Relaxed crystal structures

Co2Ge (P63/mmc), relaxed in r2SCAN:
{"group": "P6_3/mmc", "cell": {"a": 4.034, "c": 4.901}, "sites": [["Co", "2a", 0, 0, 0], ["Co", "2d", "1/3", "2/3", 0.75], ["Ge", "2c", "1/3", "2/3", 0.25]]}

Co2Ga (Cmcm), relaxed in r2SCAN:
{"group": "Cmcm", "cell": {"a": 4.003, "b": 7.276, "c": 4.949}, "sites": [["Co", "4a", 0, 0, 0], ["Co", "4c", 0, 0.3514, 0.25], ["Ga", "4c", 0, 0.674, 0.25]]}
